Relaxed structures: R-3m Sb2Te2Se(0001) on P-3m1 Ac2O3(0001)

1 cell of Sb2Te2Se(0001) on 1 of Ac2O3(0001), with [2-1-10] along [11-20]; the film is strained by −2.7% and −2.7% in the plane and +3.1% along its normal. The learned potential PET-MAD placed the film on the substrate, for up to three pairs of terminations. DFT then relaxed up to 6 Å on each side of the interface, with the rest of the substrate held and the rest of the film rigid, and the same atoms of each slab alone.

The interface (6 Ac, 9 O, 6 Sb, 3 Se and 6 Te atoms), relaxed in r2SCAN+rVV10:
30
Lattice="4.0848 0 0 -2.0424 3.5375 0 0 0 60.48" pbc="T T F"
O -0.008 2.362 6.735
Ac 2.034 1.182 7.237
O 4.076 0.004 8.806
Ac -0.004 2.357 10.236
O 2.044 1.18 10.943
O 0 2.358 12.714
Ac 2.042 1.179 13.408
O 0 0 14.938
Ac 0 2.358 16.468
O 2.042 1.179 17.162
O 0.001 2.358 18.979
Ac 2.043 1.179 19.671
O 0.002 0.001 21.183
Ac 0.002 2.359 22.727
O 2.045 1.18 23.3
Te 0.003 0.024 26.043
Sb 2.045 1.202 27.819
Se -0.004 2.388 29.66
Sb -0.012 0.035 31.5
Te 2.03 1.214 33.284
Te -0.012 2.393 36.492
Sb -0.012 0.035 38.276
Se 2.03 1.213 40.118
Sb -0.012 2.394 41.957
Te -0.012 0.035 43.741
Te 2.03 1.213 46.949
Sb -0.012 2.393 48.733
Se -0.011 0.039 50.583
Sb 2.031 1.218 52.435
Te -0.009 2.397 54.207

The strained slab of R-3m Sb2Te2Se(0001) alone (6 Sb, 3 Se and 6 Te atoms), relaxed in r2SCAN+rVV10:
15
Lattice="4.0848 0 0 -2.0424 3.5375 0 0 0 43.2" pbc="T T F"
Te 0.019 0.048 7.51
Sb 2.06 1.229 9.282
Se 0.017 2.407 11.134
Sb 0.013 0.049 12.983
Te 2.055 1.227 14.767
Te 0.013 2.406 17.975
Sb 0.013 0.048 19.759
Se 2.055 1.226 21.601
Sb 0.012 2.407 23.44
Te 0.012 0.048 25.224
Te 2.055 1.227 28.432
Sb 0.013 2.407 30.216
Se 0.014 0.053 32.066
Sb 2.056 1.232 33.918
Te 0.016 2.411 35.69
